Relaxed crystal structures

Ge3AsTe4 (Imm2), relaxed in r2SCAN+rVV10:
{"group": "Imm2", "cell": {"a": 5.93, "b": 11.799, "c": 5.961}, "sites": [["Ge", "2a", 0, 0, 0], ["Ge", "4d", 0, 0.2502, 0.499], ["As", "2b", 0, 0.5, 0.0174], ["Te", "2a", 0, 0, 0.5313], ["Te", "2b", 0, 0.5, 0.519], ["Te", "4d", 0, 0.2504, 0.0312]]}

ZrGeTe (P4/nmm), relaxed in PBEsol:
{"group": "P4/nmm", "origin": 2, "cell": {"a": 3.849, "c": 8.526}, "sites": [["Ge", "2a", 0.75, 0.25, 0], ["Zr", "2c", 0.25, 0.25, 0.2486], ["Te", "2c", 0.25, 0.25, 0.6197]]}

Sc3GeTe2 (P-3m1), relaxed in r2SCAN+rVV10:
{"group": "P-3m1", "cell": {"a": 4.043, "c": 10.107}, "sites": [["Ge", "1a", 0, 0, 0], ["Sc", "2d", "1/3", "2/3", 0.1377], ["Te", "2d", "1/3", "2/3", 0.6731], ["Sc", "1b", 0, 0, 0.5]]}

Zr2GeTe (P63/mmc), relaxed in r2SCAN+rVV10:
{"group": "P6_3/mmc", "cell": {"a": 3.938, "c": 13.373}, "sites": [["Ge", "2a", 0, 0, 0], ["Zr", "4f", "1/3", "2/3", 0.1051], ["Te", "2d", "1/3", "2/3", 0.75]]}

Sc2GeTe (R3m), relaxed in r2SCAN+rVV10:
{"group": "R3m", "cell": {"a": 3.991, "c": 20.325}, "sites": [["Sc", "3a", 0, 0, 0], ["Sc", "3a", 0, 0, 0.1907], ["Ge", "3a", 0, 0, 0.5929], ["Te", "3a", 0, 0, 0.7633]]}
